Relaxed crystal structures

Zr2Nb3Al (R-3m), relaxed in PBEsol:
{"group": "R-3m", "cell": {"a": 5.318, "c": 13.993}, "sites": [["Zr", "6c", 0, 0, 0.3728], ["Al", "3a", 0, 0, 0], ["Nb", "9d", 0.5, 0, 0.5]]}

Zr2Nb2MoAl (C2/m), relaxed in r2SCAN:
{"group": "C2/m", "cell": {"a": 9.07, "b": 5.392, "c": 5.546, "beta": 122.65}, "sites": [["Zr", "4i", 0.3735, 0, 0.1216], ["Al", "2a", 0, 0, 0], ["Mo", "2c", 0, 0, 0.5], ["Nb", "4f", 0.25, 0.25, 0.5]]}

Zr2Nb3Al (R-3m), relaxed in r2SCAN:
{"group": "R-3m", "cell": {"a": 5.364, "c": 14.176}, "sites": [["Zr", "6c", 0, 0, 0.3718], ["Nb", "9d", 0.5, 0, 0.5], ["Al", "3a", 0, 0, 0]]}

Zr2Ta3Al (R-3c), relaxed in r2SCAN:
{"group": "R-3c", "cell": {"a": 5.394, "c": 28.079}, "sites": [["Zr", "12c", 0, 0, 0.1836], ["Al", "6b", 0, 0, 0], ["Ta", "18e", 0.5345, 0, 0.25]]}

Zr2Nb3Al (P63/mmc), relaxed in r2SCAN:
{"group": "P6_3/mmc", "cell": {"a": 5.379, "c": 9.397}, "sites": [["Zr", "4f", "1/3", "2/3", 0.0572], ["Nb", "6h", 0.8288, 0.6576, 0.25], ["Al", "2a", 0, 0, 0]]}

Zr2Nb3Al (P63/mmc), relaxed in PBEsol:
{"group": "P6_3/mmc", "cell": {"a": 5.323, "c": 9.313}, "sites": [["Zr", "4f", "1/3", "2/3", 0.0586], ["Nb", "6h", 0.8294, 0.6588, 0.25], ["Al", "2a", 0, 0, 0]]}

Zr4Nb5WAl2 (Amm2), relaxed in r2SCAN:
{"group": "Amm2", "cell": {"a": 9.321, "b": 5.362, "c": 9.282}, "sites": [["Zr", "4c", 0.1859, 0, 0.3333], ["Zr", "4c", 0.3043, 0, 0.6677], ["Al", "4c", 0.2475, 0, -0.0035], ["W", "2a", 0, 0, 0.8309], ["Nb", "4d", 0, 0.2562, 0.0856], ["Nb", "2b", 0.5, 0, 0.17], ["Nb", "4e", 0.5, 0.2561, 0.9142]]}

Zr4Nb5MoAl2 (Amm2), relaxed in r2SCAN:
{"group": "Amm2", "cell": {"a": 9.348, "b": 5.385, "c": 9.195}, "sites": [["Zr", "4c", 0.1868, 0, 0.3333], ["Zr", "4c", 0.3056, 0, 0.6669], ["Al", "4c", 0.2477, 0, -0.0034], ["Mo", "2a", 0, 0, 0.8298], ["Nb", "4d", 0, 0.2559, 0.086], ["Nb", "2b", 0.5, 0, 0.1695], ["Nb", "4e", 0.5, 0.2552, 0.9135]]}

Zr2Nb2MoAl (Cmcm), relaxed in r2SCAN:
{"group": "Cmcm", "cell": {"a": 5.401, "b": 9.079, "c": 9.288}, "sites": [["Zr", "8f", 0, 0.3329, 0.0609], ["Al", "4a", 0, 0, 0], ["Mo", "4c", 0, 0.8308, 0.25], ["Nb", "8g", 0.2544, 0.0871, 0.25]]}

Zr2Nb2MoAl (Cmcm), relaxed in PBEsol:
{"group": "Cmcm", "cell": {"a": 5.339, "b": 9.02, "c": 9.199}, "sites": [["Zr", "8f", 0, 0.3329, 0.0619], ["Al", "4a", 0, 0, 0], ["Mo", "4c", 0, 0.8315, 0.25], ["Nb", "8g", 0.2547, 0.087, 0.25]]}

Zr4Nb5Al3 (Amm2), relaxed in PBEsol:
{"group": "Amm2", "cell": {"a": 9.094, "b": 5.263, "c": 9.449}, "sites": [["Zr", "4c", 0.1835, 0, 0.3333], ["Zr", "4c", 0.306, 0, 0.6651], ["Al", "4c", 0.2485, 0, 0.0018], ["Al", "2a", 0, 0, 0.8332], ["Nb", "4d", 0, 0.2616, 0.0841], ["Nb", "2b", 0.5, 0, 0.1714], ["Nb", "4e", 0.5, 0.2556, 0.915]]}

Zr2Nb2MoAl (Amm2), relaxed in r2SCAN:
{"group": "Amm2", "cell": {"a": 9.295, "b": 5.291, "c": 9.261}, "sites": [["Zr", "4c", 0.1819, 0, 0.3333], ["Zr", "4c", 0.3036, 0, 0.6666], ["Al", "4c", 0.2456, 0, 0.0032], ["Nb", "2a", 0, 0, 0.8294], ["Mo", "4d", 0, 0.2554, 0.0851], ["Nb", "2b", 0.5, 0, 0.1706], ["Nb", "4e", 0.5, 0.2558, 0.9168]]}

Zr2Nb2MoAl (Ama2), relaxed in PBEsol:
{"group": "Ama2", "cell": {"a": 9.194, "b": 9.179, "c": 5.251}, "sites": [["Zr", "8c", 0.062, 0.3335, 0], ["Al", "4a", 0, 0, 0.0086], ["Nb", "4b", 0.25, 0.8287, -0.0005], ["Mo", "4b", 0.25, 0.0835, 0.2545], ["Nb", "4b", 0.25, 0.0842, 0.7446]]}

Zr4TiNb5Al2 (Pm), relaxed in r2SCAN:
{"group": "Pm", "cell": {"a": 5.316, "b": 9.467, "c": 5.337, "beta": 119.52}, "sites": [["Zr", "2c", 0.3333, 0.2029, 0.6667], ["Zr", "2c", 0.6696, 0.2999, 0.3357], ["Al", "2c", 0.0016, 0.2478, 0.0007], ["Ti", "1a", 0.89, 0, 0.6648], ["Nb", "1a", 0.3491, 0, 0.2344], ["Nb", "1a", 0.7676, 0, 0.1083], ["Nb", "1b", 0.1421, 0.5, 0.3407], ["Nb", "1b", 0.6607, 0.5, 0.8036], ["Nb", "1b", 0.201, 0.5, 0.8635]]}
